Relaxed point defects in AgAu2Sc3O6 (Cmcm)

Each is one defect in a periodic cell, named by the atoms that it adds and removes. Nearby atoms may have rearranged, and its site needn't be the most stable one. Unless it was free, the lattice is the bulk crystal's, which may come from another functional.

One O vacancy (Ag6Au12O35Sc18, charge +2), loosely relaxed in r2SCAN:
71
Lattice="-9.6595 0 0 -4.8297 8.3699 0 0 0 -12.2829" pbc="T T T"
Sc -9.657 5.568 -12.254
Sc -11.238 8.359 -12.263
Sc -8.073 8.36 -12.264
Sc -4.826 2.778 -12.155
Sc -6.42 5.588 -12.18
Sc -3.232 5.587 -12.181
O -6.527 1.892 -11.266
O -3.127 1.896 -11.265
O -11.281 4.575 -11.272
O -8.032 4.576 -11.273
O -9.655 7.413 -11.276
O -12.929 7.491 -11.267
O -6.38 7.49 -11.266
O -4.826 4.643 -11.244
Ag -9.635 1.853 -9.302
Au -6.53 1.858 -9.219
Au -3.115 1.883 -9.22
Au -11.25 4.583 -9.224
Au -8.068 4.584 -9.227
Ag -4.812 4.638 -9.177
Ag -9.667 7.422 -9.181
Au -12.9 7.516 -9.22
Au -6.389 7.511 -9.222
O -6.466 1.859 -7.191
O -3.189 1.861 -7.192
O -11.265 4.65 -7.194
O -8.054 4.646 -7.198
O -12.865 7.466 -7.191
O -6.448 7.469 -7.196
O -9.657 1.848 -7.1
O -4.826 4.636 -7.126
O -9.656 7.428 -7.106
Sc -4.828 2.783 -6.164
Sc -6.42 5.585 -6.17
Sc -3.236 5.586 -6.16
Sc -9.657 0.013 -6.13
Sc -6.412 0.001 -6.125
Sc -3.243 0.002 -6.121
Sc -11.233 2.789 -6.131
Sc -8.084 2.787 -6.126
Sc -9.658 5.581 -6.123
O -4.828 0.955 -5.154
O -4.832 6.518 -5.195
O -8.029 0.921 -5.079
O -1.627 0.921 -5.078
O -9.659 3.747 -5.14
O -6.447 3.719 -5.125
O -3.212 3.717 -5.124
O -11.287 6.501 -5.089
O -8.027 6.501 -5.092
Au -8.057 0.94 -3.054
Au -1.595 0.933 -3.053
Au -6.415 3.727 -3.103
Au -3.25 3.739 -3.103
Ag -4.827 6.451 -3.116
Ag -4.824 0.946 -3.042
Ag -9.66 3.726 -3.048
Au -11.283 6.494 -3.048
Au -8.03 6.503 -3.05
O -6.341 3.77 -1.056
O -3.313 3.769 -1.056
O -8.08 0.946 -0.992
O -1.572 0.947 -0.989
O -4.827 6.431 -1.008
O -11.289 6.487 -0.993
O -8.024 6.489 -0.993
O -4.826 0.963 -0.918
O -9.658 3.645 -0.919
Sc -7.9 2.87 -0.25
Sc -1.754 2.87 -0.249
Sc -4.825 8.208 -0.222

One O vacancy (Ag6Au12O35Sc18, charge +1, atomic moments summing to 0.5 μB), loosely relaxed in r2SCAN:
71
Lattice="-9.6595 0 0 -4.8297 8.3699 0 0 0 -12.2829" pbc="T T T"
Sc -9.657 5.573 -12.258
Sc -11.24 8.362 -12.272
Sc -8.072 8.363 -12.275
Sc -4.827 2.78 -12.222
Sc -6.418 5.585 -12.23
Sc -3.236 5.584 -12.244
O -6.465 1.873 -11.257
O -3.189 1.874 -11.255
O -11.29 4.637 -11.26
O -8.023 4.632 -11.258
O -4.825 4.639 -11.286
O -12.881 7.448 -11.258
O -9.654 7.42 -11.292
O -6.428 7.451 -11.254
Ag -9.653 1.849 -9.505
Au -6.481 1.856 -9.214
Au -3.169 1.867 -9.212
Au -11.261 4.623 -9.218
Au -8.053 4.623 -9.214
Ag -4.816 4.638 -9.194
Ag -9.663 7.428 -9.186
Au -12.876 7.479 -9.215
Au -6.423 7.476 -9.21
O -9.656 1.846 -7.186
O -6.452 1.856 -7.182
O -3.202 1.855 -7.181
O -11.268 4.659 -7.186
O -8.046 4.659 -7.185
O -12.857 7.458 -7.184
O -6.457 7.459 -7.181
O -4.827 4.635 -7.119
O -9.655 7.428 -7.096
Sc -9.657 0.024 -6.172
Sc -11.222 2.781 -6.177
Sc -8.093 2.78 -6.174
Sc -6.416 5.583 -6.151
Sc -6.414 0.001 -6.123
Sc -3.242 0.002 -6.114
Sc -4.828 2.788 -6.148
Sc -9.658 5.578 -6.123
Sc -3.239 5.583 -6.149
O -9.658 3.728 -5.158
O -4.828 6.532 -5.189
O -8.042 0.929 -5.09
O -1.61 0.931 -5.088
O -4.829 0.953 -5.148
O -6.457 3.711 -5.12
O -3.199 3.711 -5.121
O -11.285 6.5 -5.092
O -8.03 6.499 -5.091
Au -8.068 0.947 -3.05
Ag -4.827 0.947 -3.052
Au -6.442 3.711 -3.092
Au -3.214 3.724 -3.094
Au -11.281 6.494 -3.059
Au -8.031 6.505 -3.057
Ag -4.827 6.501 -3.101
Au -1.584 0.941 -3.048
Ag -9.659 3.696 -3.048
O -8.086 0.949 -0.982
O -4.827 0.948 -0.95
O -1.567 0.951 -0.979
O -6.413 3.728 -1.042
O -3.237 3.727 -1.043
O -11.278 6.494 -1.015
O -8.033 6.494 -1.013
O -4.827 6.505 -0.988
O -9.658 3.656 -0.908
Sc -7.966 2.84 -0.101
Sc -1.688 2.839 -0.092
Sc -4.827 8.274 -0.073

One Ag vacancy (Ag5Au12O36Sc18, charge -1), relaxed in r2SCAN:
71
Lattice="-9.6595 0 0 -4.8297 8.3699 0 0 0 -12.2829" pbc="T T T"
Sc -6.421 0.003 -12.276
Sc -9.66 5.576 -12.278
Sc -9.661 0.037 -12.223
Sc -11.212 2.771 -12.222
Sc -8.109 2.77 -12.226
O -9.658 1.845 -11.308
O -4.828 4.636 -11.319
O -9.658 7.427 -11.31
O -6.437 1.864 -11.248
O -3.221 1.863 -11.249
O -11.285 4.667 -11.25
O -8.035 4.667 -11.247
O -12.86 7.435 -11.248
O -6.46 7.437 -11.247
Au -6.43 1.858 -9.213
Au -3.219 1.864 -9.214
Ag -4.825 4.638 -9.214
Au -11.28 4.664 -9.214
Au -8.032 4.668 -9.214
Au -12.854 7.435 -9.213
Ag -9.655 7.431 -9.213
Au -6.457 7.433 -9.213
O -6.437 1.864 -7.178
O -3.221 1.864 -7.178
O -11.285 4.668 -7.179
O -8.034 4.668 -7.181
O -12.859 7.436 -7.178
O -6.46 7.438 -7.18
O -9.658 1.846 -7.117
O -4.828 4.637 -7.109
O -9.658 7.428 -7.117
Sc -9.659 0.036 -6.205
Sc -11.213 2.772 -6.203
Sc -8.106 2.772 -6.202
Sc -6.42 0.002 -6.148
Sc -3.24 0.003 -6.143
Sc -4.829 2.793 -6.126
Sc -9.661 5.576 -6.15
Sc -6.414 5.579 -6.129
Sc -3.246 5.578 -6.122
O -4.831 0.939 -5.164
O -9.66 3.745 -5.172
O -4.832 6.536 -5.168
O -8.029 0.918 -5.113
O -1.629 0.919 -5.113
O -6.461 3.709 -5.11
O -3.198 3.707 -5.109
O -11.275 6.506 -5.107
O -8.043 6.505 -5.108
Au -8.032 0.926 -3.072
Ag -4.833 0.939 -3.072
Au -1.629 0.914 -3.072
Ag -9.66 3.735 -3.073
Au -6.458 3.708 -3.072
Au -3.203 3.714 -3.071
Au -11.278 6.502 -3.072
Au -8.045 6.508 -3.072
Ag -4.834 6.539 -3.073
O -8.03 0.919 -1.031
O -4.833 0.939 -0.98
O -1.631 0.918 -1.032
O -9.661 3.746 -0.974
O -6.463 3.71 -1.033
O -3.198 3.708 -1.033
O -11.276 6.508 -1.036
O -8.044 6.506 -1.036
O -4.833 6.536 -0.977
Sc -3.242 0.003 -0.002
Sc -4.831 2.793 -0.018
Sc -6.415 5.579 -0.013
Sc -3.247 5.58 -0.023

One Sc vacancy (Ag6Au12O36Sc17, charge -3), relaxed in r2SCAN:
71
Lattice="-9.6595 0 0 -4.8297 8.3699 0 0 0 -12.2829" pbc="T T T"
Sc -6.405 5.581 -12.255
O -9.659 1.842 -11.267
O -4.817 4.639 -11.341
O -8.032 4.658 -11.265
O -6.438 7.445 -11.265
O -3.19 1.867 -11.212
O -6.444 2.096 -11.157
O -11.278 4.638 -11.221
O -13.048 7.324 -11.161
O -9.475 7.318 -11.229
Ag -4.813 4.634 -9.26
Ag -9.655 1.844 -9.196
Au -6.443 1.933 -9.188
Au -3.193 1.871 -9.197
Au -11.275 4.63 -9.205
Au -8.037 4.666 -9.244
Au -12.92 7.41 -9.192
Ag -9.649 7.428 -9.216
Au -6.452 7.44 -9.244
O -11.282 4.639 -7.156
O -8.047 4.65 -7.184
O -6.452 7.455 -7.183
O -9.67 1.854 -7.097
O -6.448 1.865 -7.142
O -3.201 1.872 -7.147
O -4.822 4.629 -7.136
O -12.866 7.448 -7.146
O -9.658 7.432 -7.121
Sc -9.661 5.579 -6.155
Sc -6.418 5.578 -6.188
Sc -6.418 -0.001 -6.147
Sc -3.241 -0.001 -6.142
Sc 0 -0.001 -6.143
Sc -11.249 2.791 -6.103
Sc -8.071 2.79 -6.138
Sc -4.831 2.79 -6.135
Sc -3.241 5.579 -6.145
O -4.831 0.936 -5.173
O -9.653 3.74 -5.153
O -4.842 6.514 -5.19
O -8.036 0.921 -5.139
O -1.623 0.914 -5.104
O -6.451 3.73 -5.132
O -3.217 3.718 -5.103
O -11.275 6.506 -5.147
O -8.033 6.497 -5.142
Ag -4.823 0.931 -3.079
Au -8.094 0.959 -3.092
Au -6.449 3.722 -3.082
Au -11.271 6.42 -3.102
Au -8.028 6.5 -3.092
Ag -4.83 6.514 -3.09
Au -1.62 0.915 -3.043
Ag -9.649 3.724 -3.032
Au -3.209 3.706 -3.042
O -8.209 1.024 -1.121
O -4.632 1.056 -1.07
O -6.451 3.723 -1.066
O -11.276 6.264 -1.133
O -8.024 6.493 -1.078
O -1.605 0.916 -1.022
O -3.201 3.705 -1.023
O -4.834 6.519 -1.018
O -9.649 3.721 -0.95
Sc -8.031 2.718 0.001
Sc -4.862 2.715 0
Sc -11.235 2.78 -0.03
Sc -12.86 5.64 -0.012
Sc -9.693 5.647 -0.005
Sc -14.399 8.365 0.001
Sc -8.154 8.365 -0.008

One Au vacancy (Ag6Au11O36Sc18, charge -1), loosely relaxed in r2SCAN:
71
Lattice="-9.6595 0 0 -4.8297 8.3699 0 0 0 -12.2829" pbc="T T T"
Sc -9.655 0.002 -12.274
Sc -3.245 0.002 -12.282
Sc -6.414 5.577 -12.275
Sc -6.415 0.054 -12.233
Sc -8.03 2.763 -12.241
Sc -4.872 2.763 -12.228
O -9.666 1.846 -11.302
O -6.45 1.868 -11.318
O -4.825 4.644 -11.296
O -11.276 4.655 -11.253
O -9.652 7.422 -11.304
O -3.196 1.863 -11.242
O -8.04 4.663 -11.245
O -12.871 7.437 -11.242
O -6.449 7.447 -11.246
Ag -9.726 1.85 -9.213
Au -3.21 1.862 -9.212
Au -11.275 4.652 -9.213
Au -8.034 4.652 -9.214
Ag -4.802 4.697 -9.213
Ag -9.621 7.36 -9.214
Au -6.447 7.443 -9.213
Au -12.866 7.451 -9.213
O -3.2 1.866 -7.181
O -11.28 4.657 -7.172
O -8.044 4.667 -7.183
O -12.874 7.441 -7.184
O -6.451 7.448 -7.179
O -9.667 1.847 -7.124
O -6.452 1.869 -7.11
O -4.827 4.645 -7.129
O -9.653 7.423 -7.123
Sc -6.417 0.054 -6.195
Sc -8.03 2.767 -6.189
Sc -4.878 2.766 -6.193
Sc -6.417 5.579 -6.152
Sc -9.658 0.003 -6.148
Sc -3.247 0.003 -6.144
Sc -11.245 2.795 -6.125
Sc -9.664 5.581 -6.121
Sc -3.242 5.579 -6.125
O -4.806 0.933 -5.159
O -9.654 3.732 -5.166
O -4.835 6.525 -5.17
O -8.063 0.909 -5.106
O -1.62 0.919 -5.108
O -6.453 3.746 -5.104
O -3.216 3.713 -5.11
O -11.283 6.512 -5.109
O -8.034 6.508 -5.109
Au -8.064 0.911 -3.073
Ag -4.811 0.934 -3.072
Au -1.62 0.914 -3.071
Ag -9.652 3.727 -3.073
Au -6.451 3.741 -3.071
Au -3.208 3.718 -3.072
Au -11.282 6.499 -3.071
Au -8.035 6.513 -3.071
Ag -4.833 6.52 -3.071
O -8.063 0.908 -1.04
O -4.805 0.933 -0.984
O -1.619 0.919 -1.034
O -9.653 3.731 -0.979
O -6.451 3.745 -1.036
O -3.214 3.712 -1.034
O -11.281 6.511 -1.033
O -8.032 6.508 -1.034
O -4.833 6.525 -0.973
Sc -11.243 2.793 -0.02
Sc -9.662 5.58 -0.019
Sc -3.24 5.577 -0.019

One interstitial O atom (Ag6Au12O37Sc18, charge -2), loosely relaxed in r2SCAN:
73
Lattice="-9.6595 0 0 -4.8297 8.3699 0 0 0 -12.2829" pbc="T T T"
Sc -11.253 8.335 -12.273
Sc -8.057 8.334 -12.281
Sc -11.135 2.831 -11.933
Sc -8.175 2.832 -11.921
Sc -9.654 5.421 -11.91
O -4.824 4.653 -11.434
O -12.908 7.414 -11.357
O -6.401 7.413 -11.358
O -9.662 1.454 -11.304
O -6.421 1.84 -11.187
O -3.224 1.838 -11.195
O -11.619 4.835 -11.184
O -7.69 4.846 -11.187
O -9.651 7.419 -11.239
O -9.646 3.682 -10.675
Ag -4.83 4.683 -9.312
Au -6.418 7.449 -9.313
Au -12.882 7.467 -9.312
Ag -9.688 1.717 -9.193
Au -6.424 1.859 -9.166
Au -3.212 1.867 -9.173
Au -11.466 4.761 -9.155
Au -7.855 4.767 -9.158
Ag -9.643 7.457 -9.168
O -4.829 4.616 -7.156
O -12.845 7.483 -7.232
O -6.473 7.482 -7.235
O -9.656 1.906 -7.087
O -6.456 1.887 -7.128
O -3.205 1.886 -7.133
O -11.252 4.661 -7.125
O -8.073 4.654 -7.127
O -9.659 7.429 -7.078
Sc -9.66 0.023 -6.234
Sc -6.422 5.595 -6.238
Sc -3.241 5.595 -6.226
Sc -6.425 0.012 -6.128
Sc -3.236 0.012 -6.126
Sc -11.245 2.809 -6.09
Sc -8.076 2.808 -6.076
Sc -4.83 2.811 -6.109
Sc -9.661 5.594 -6.067
O -4.834 6.545 -5.281
O -8.058 0.915 -5.112
O -1.604 0.918 -5.12
O -4.83 0.951 -5.146
O -9.662 3.746 -5.092
O -6.439 3.758 -5.101
O -3.219 3.754 -5.103
O -11.313 6.518 -5.103
O -8.006 6.518 -5.108
Ag -4.825 6.514 -3.228
Au -1.641 0.942 -3.073
Au -8.015 0.953 -3.061
Au -3.183 3.685 -3.054
Au -11.244 6.499 -3.05
Au -8.073 6.505 -3.056
Ag -4.834 0.925 -3.039
Ag -9.658 3.731 -2.966
Au -6.473 3.68 -3.049
O -4.824 6.484 -1.186
O -1.677 0.957 -1.056
O -4.828 0.917 -0.954
O -7.973 0.964 -1.044
O -6.498 3.62 -1.028
O -3.155 3.622 -1.033
O -11.195 6.49 -1.028
O -8.113 6.49 -1.035
O -9.656 3.722 -0.89
Sc -4.827 8.341 -0.264
Sc -6.403 5.563 -0.215
Sc -3.247 5.562 -0.213
Sc -4.825 2.787 -0.015

One interstitial O atom (Ag6Au12O37Sc18, charge -1, atomic moments summing to 0.9 μB), relaxed in r2SCAN:
73
Lattice="-9.6595 0 0 -4.8297 8.3699 0 0 0 -12.2829" pbc="T T T"
Sc -3.28 0.02 -12.24
Sc -3.273 5.594 -12.244
Sc -8.158 2.838 -11.791
O -9.871 1.711 -11.365
O -3.252 1.899 -11.274
O -11.307 4.669 -11.267
O -4.876 4.654 -11.344
O -8.023 4.935 -11.263
O -9.709 7.445 -11.341
O -6.46 7.45 -11.296
O -12.913 7.472 -11.278
O -6.358 1.811 -11.225
O -8.457 2.974 -9.739
Ag -9.937 1.47 -9.22
Au -6.276 1.762 -9.17
Au -3.233 1.897 -9.233
Ag -4.838 4.629 -9.246
Au -11.303 4.663 -9.232
Au -7.931 4.977 -9.219
Ag -9.734 7.45 -9.237
Au -6.488 7.414 -9.247
Au -12.887 7.458 -9.24
O -3.204 1.894 -7.182
O -11.261 4.66 -7.19
O -8.017 4.702 -7.17
O -6.437 7.45 -7.196
O -12.862 7.469 -7.193
O -9.664 1.841 -7.09
O -6.424 1.866 -7.131
O -4.834 4.633 -7.134
O -9.67 7.428 -7.119
Sc -3.241 0.012 -6.202
Sc -8.073 2.802 -6.185
Sc -3.235 5.587 -6.204
Sc -9.65 0.019 -6.131
Sc -6.415 0.011 -6.127
Sc -11.231 2.8 -6.139
Sc -4.827 2.802 -6.117
Sc -9.651 5.588 -6.132
Sc -6.41 5.585 -6.136
O -4.807 0.941 -5.175
O -4.809 6.525 -5.193
O -8.033 0.943 -5.087
O -1.634 0.922 -5.139
O -9.643 3.743 -5.148
O -6.455 3.724 -5.084
O -3.197 3.74 -5.124
O -11.291 6.502 -5.123
O -8.03 6.531 -5.136
Ag -4.821 0.931 -3.094
Au -1.663 0.925 -3.114
Au -3.218 3.741 -3.09
Au -11.303 6.501 -3.088
Au -8.061 6.539 -3.11
Ag -4.799 6.499 -3.116
Au -8.044 0.976 -3.031
Ag -9.582 3.688 -3.009
Au -6.499 3.701 -3.026
O -1.712 0.922 -1.101
O -3.248 3.746 -1.062
O -11.33 6.516 -1.059
O -8.082 6.567 -1.094
O -4.843 0.949 -1.019
O -8.059 0.999 -0.994
O -6.548 3.694 -0.983
O -4.823 6.509 -1.043
O -9.627 3.721 -0.882
Sc -0.035 0.02 -0.146
Sc -4.888 2.803 -0.064
Sc -1.624 2.796 -0.059
Sc -9.686 5.613 -0.064
Sc -6.447 5.599 -0.122
Sc -6.456 0.038 -0.049

One interstitial Ag atom (Ag7Au12O36Sc18, charge +1), loosely relaxed in r2SCAN:
73
Lattice="-9.6595 0 0 -4.8297 8.3699 0 0 0 -12.2829" pbc="T T T"
Sc -9.662 5.597 -12.27
Sc -4.834 2.789 -12.25
O -9.662 1.814 -11.359
O -6.485 1.872 -11.262
O -3.187 1.87 -11.267
O -4.832 4.649 -11.314
O -12.846 7.418 -11.254
O -9.658 7.438 -11.304
O -6.478 7.433 -11.259
O -11.342 4.677 -11.248
O -7.989 4.683 -11.239
Ag -9.661 3.237 -9.731
Au -6.49 1.873 -9.229
Au -3.177 1.892 -9.235
Ag -4.834 4.665 -9.219
Au -11.554 4.823 -9.195
Au -7.766 4.852 -9.185
Au -12.707 7.32 -9.219
Au -6.592 7.376 -9.228
Ag -9.644 7.498 -9.223
Ag -9.581 0.855 -9.001
O -6.461 1.897 -7.199
O -3.193 1.897 -7.203
O -11.316 4.716 -7.175
O -7.99 4.715 -7.169
O -12.844 7.449 -7.182
O -6.455 7.469 -7.189
O -9.644 1.89 -7.096
O -4.82 4.684 -7.125
O -9.65 7.462 -7.141
Sc -6.405 0.032 -6.151
Sc -11.241 2.825 -6.158
Sc -4.824 2.82 -6.182
Sc -9.652 5.626 -6.152
Sc -9.653 0.041 -6.091
Sc -3.241 0.035 -6.141
Sc -8.063 2.827 -6.13
Sc -6.402 5.615 -6.111
Sc -3.24 5.609 -6.088
O -4.826 0.982 -5.19
O -9.658 3.784 -5.191
O -8.02 0.952 -5.114
O -1.623 0.958 -5.119
O -6.431 3.737 -5.117
O -3.211 3.726 -5.119
O -11.259 6.543 -5.107
O -8.042 6.544 -5.111
O -4.826 6.569 -5.15
Au -8.031 0.934 -3.083
Au -1.626 0.932 -3.088
Ag -4.84 0.97 -3.087
Au -6.438 3.718 -3.087
Au -3.221 3.722 -3.089
Ag -9.67 3.788 -3.087
Au -11.261 6.521 -3.075
Au -8.054 6.53 -3.078
Ag -4.844 6.547 -3.07
O -8.042 0.903 -1.05
O -1.623 0.908 -1.055
O -6.438 3.708 -1.052
O -3.232 3.703 -1.055
O -4.839 0.957 -0.98
O -9.665 3.761 -0.972
O -11.265 6.506 -1.04
O -8.06 6.501 -1.042
O -4.839 6.535 -0.99
Sc -8.06 2.773 -0.102
Sc -1.609 2.776 -0.09
Sc -3.25 5.577 -0.06
Sc -6.414 0 -0.016
Sc -3.252 0.002 -0.039
Sc -6.418 5.577 -0.041
Sc -4.834 8.355 0

One interstitial Sc atom (Ag6Au12O36Sc19, charge +3), relaxed in r2SCAN:
73
Lattice="-9.6595 0 0 -4.8297 8.3699 0 0 0 -12.2829" pbc="T T T"
Sc -4.828 2.763 -12.195
Sc -6.399 5.56 -12.221
Sc -3.256 5.56 -12.222
Sc -4.827 8.311 -12.247
Sc -11.242 8.351 -12.231
Sc -8.075 8.351 -12.233
O -9.658 1.928 -11.316
O -6.544 1.887 -11.29
O -3.111 1.888 -11.291
O -9.656 7.335 -11.33
O -11.169 4.552 -11.216
O -8.156 4.554 -11.212
O -4.828 4.616 -11.227
O -12.858 7.418 -11.196
O -6.455 7.417 -11.196
Sc -9.667 3.574 -10.231
Au -6.515 1.888 -9.25
Au -3.128 1.901 -9.249
Au -12.8 7.401 -9.166
Ag -9.648 7.415 -9.237
Au -6.508 7.386 -9.166
Ag -9.676 1.16 -9.131
Ag -4.84 4.628 -9.146
Au -11.589 4.828 -9.113
Au -7.757 4.845 -9.117
O -9.65 1.895 -7.15
O -6.456 1.907 -7.225
O -3.192 1.905 -7.224
O -12.869 7.457 -7.152
O -9.652 7.455 -7.156
O -6.44 7.459 -7.153
O -11.325 4.734 -7.125
O -7.984 4.734 -7.131
O -4.822 4.701 -7.076
Sc -6.401 0.042 -6.161
Sc -4.824 2.817 -6.164
Sc -9.654 0.045 -6.095
Sc -3.248 0.043 -6.149
Sc -11.248 2.823 -6.149
Sc -8.058 2.823 -6.145
Sc -9.656 5.644 -6.11
Sc -6.397 5.624 -6.028
Sc -3.251 5.623 -6.019
O -4.827 0.981 -5.177
O -9.656 3.772 -5.209
O -8.021 0.97 -5.122
O -1.625 0.971 -5.119
O -6.439 3.717 -5.099
O -3.21 3.715 -5.096
O -11.256 6.569 -5.085
O -8.052 6.566 -5.085
O -4.827 6.594 -5.095
Au -8.037 0.906 -3.099
Au -1.619 0.897 -3.096
Ag -4.828 0.952 -3.053
Ag -9.66 3.75 -3.136
Au -6.415 3.719 -3.077
Au -3.245 3.731 -3.075
Au -11.299 6.531 -3.064
Au -8.023 6.536 -3.063
Ag -4.839 6.53 -3.007
O -8.058 0.812 -1.056
O -1.598 0.808 -1.054
O -9.657 3.717 -1.04
O -6.378 3.747 -1.034
O -3.28 3.748 -1.034
O -11.349 6.499 -1.025
O -7.967 6.501 -1.024
O -4.828 0.932 -0.916
O -4.828 6.485 -0.896
Sc -7.983 2.712 -0.356
Sc -1.673 2.711 -0.361
Sc -9.658 5.65 -0.284

One interstitial Sc atom (Ag6Au12O36Sc19, charge +2, atomic moments summing to 0.7 μB), loosely relaxed in r2SCAN:
73
Lattice="-9.6595 0 0 -4.8297 8.3699 0 0 0 -12.2829" pbc="T T T"
Sc -8.072 8.347 -12.257
Sc -4.828 2.754 -12.173
Sc -6.404 5.551 -12.22
Sc -3.25 5.551 -12.23
Sc -11.241 8.346 -12.245
Sc -4.826 8.326 -12.114
O -9.649 1.992 -11.521
O -6.565 1.885 -11.316
O -3.092 1.881 -11.318
O -9.653 7.352 -11.337
O -11.151 4.515 -11.22
O -8.16 4.528 -11.225
O -4.825 4.61 -11.229
O -12.815 7.385 -11.187
O -6.495 7.392 -11.19
Sc -9.648 3.44 -10.24
Au -6.565 1.901 -9.265
Au -3.086 1.894 -9.264
Au -12.791 7.386 -9.154
Ag -9.651 7.431 -9.243
Au -6.535 7.378 -9.158
Ag -4.829 4.623 -9.148
Au -11.541 4.813 -9.13
Au -7.775 4.852 -9.14
Ag -9.658 1.091 -9.016
O -6.472 1.92 -7.229
O -3.185 1.912 -7.224
O -9.653 7.477 -7.158
O -11.335 4.741 -7.129
O -7.986 4.735 -7.136
O -4.821 4.718 -7.075
O -12.882 7.462 -7.13
O -6.434 7.471 -7.135
O -9.648 1.898 -7.011
Sc -6.407 0.054 -6.173
Sc -3.248 0.055 -6.152
Sc -4.827 2.826 -6.196
Sc -11.251 2.832 -6.136
Sc -8.063 2.835 -6.118
Sc -9.657 5.657 -6.148
Sc -9.657 0.055 -6.034
Sc -6.401 5.633 -6.037
Sc -3.253 5.632 -6.011
O -4.832 0.998 -5.189
O -9.661 3.818 -5.212
O -7.995 0.967 -5.094
O -1.653 0.972 -5.092
O -6.426 3.731 -5.099
O -3.225 3.724 -5.096
O -11.251 6.579 -5.09
O -8.059 6.573 -5.092
O -4.833 6.582 -5.059
Ag -9.68 3.836 -3.174
Au -8.028 0.878 -3.08
Au -1.625 0.877 -3.077
Ag -4.834 0.961 -3.066
Au -6.402 3.733 -3.081
Au -3.263 3.74 -3.078
Au -11.292 6.532 -3.067
Au -8.03 6.538 -3.067
Ag -4.85 6.543 -2.962
O -8.06 0.769 -1.052
O -9.657 3.767 -1.122
O -1.589 0.772 -1.05
O -3.292 3.75 -1.042
O -6.358 3.751 -1.044
O -11.335 6.481 -1.026
O -7.978 6.483 -1.028
O -4.83 0.938 -0.931
O -4.827 6.507 -0.852
Sc -8.003 2.705 -0.437
Sc -1.65 2.705 -0.42
Sc -9.656 5.631 -0.227

One interstitial Au atom (Ag6Au13O36Sc18, charge +1), loosely relaxed in r2SCAN:
73
Lattice="-9.6595 0 0 -4.8297 8.3699 0 0 0 -12.2829" pbc="T T T"
Sc -4.819 8.334 -12.251
O -9.631 7.466 -11.369
O -9.646 1.836 -11.337
O -6.488 1.864 -11.275
O -3.153 1.853 -11.288
O -11.314 4.585 -11.262
O -7.987 4.578 -11.275
O -4.819 4.615 -11.315
O -12.838 7.414 -11.254
O -6.464 7.415 -11.265
Au -9.648 6.349 -9.563
Au -2.952 1.982 -9.268
Ag -9.663 1.817 -9.246
Au -6.708 1.997 -9.249
Au -11.441 4.493 -9.214
Au -7.869 4.479 -9.233
Ag -4.818 4.655 -9.238
Au -12.824 7.424 -9.218
Au -6.488 7.407 -9.231
Ag -4.848 0.356 -8.742
O -3.165 1.846 -7.213
O -6.511 1.851 -7.198
O -11.322 4.595 -7.19
O -8.013 4.59 -7.203
O -4.828 4.617 -7.157
O -12.839 7.415 -7.183
O -6.49 7.417 -7.196
O -9.665 1.829 -7.149
O -9.67 7.382 -7.051
Sc -4.836 2.773 -6.193
Sc -9.666 5.532 -6.2
Sc -6.417 5.547 -6.153
Sc -4.837 8.335 -6.225
Sc -1.591 2.748 -6.12
Sc -8.083 2.751 -6.108
Sc -3.254 5.547 -6.123
Sc -11.271 8.321 -6.054
Sc -8.063 8.321 -6.062
O -4.835 0.95 -5.193
O -9.671 3.715 -5.188
O -4.841 6.506 -5.2
O -8.075 0.88 -5.114
O -1.602 0.879 -5.12
O -6.436 3.682 -5.132
O -3.235 3.673 -5.128
O -11.284 6.442 -5.106
O -8.042 6.44 -5.12
Au -8.06 0.883 -3.084
Au -1.601 0.877 -3.09
Ag -4.844 0.964 -3.094
Ag -9.674 3.729 -3.106
Au -6.433 3.684 -3.098
Au -3.231 3.686 -3.094
Au -11.278 6.454 -3.073
Au -8.037 6.457 -3.087
Ag -4.837 6.504 -3.098
O -8.046 0.875 -1.055
O -1.583 0.885 -1.061
O -6.419 3.69 -1.066
O -3.218 3.69 -1.061
O -8.032 6.462 -1.052
O -4.829 0.942 -0.995
O -9.653 3.732 -1.018
O -11.267 6.471 -1.038
O -4.821 6.506 -0.992
Sc -11.232 2.761 -0.073
Sc -8.063 2.757 -0.092
Sc -8.046 8.355 -0.082
Sc -4.82 2.771 -0.001
Sc -9.648 5.547 -0.039
Sc -6.399 5.552 -0.036
Sc -3.24 5.552 -0.041
Sc -11.249 8.356 -0.041
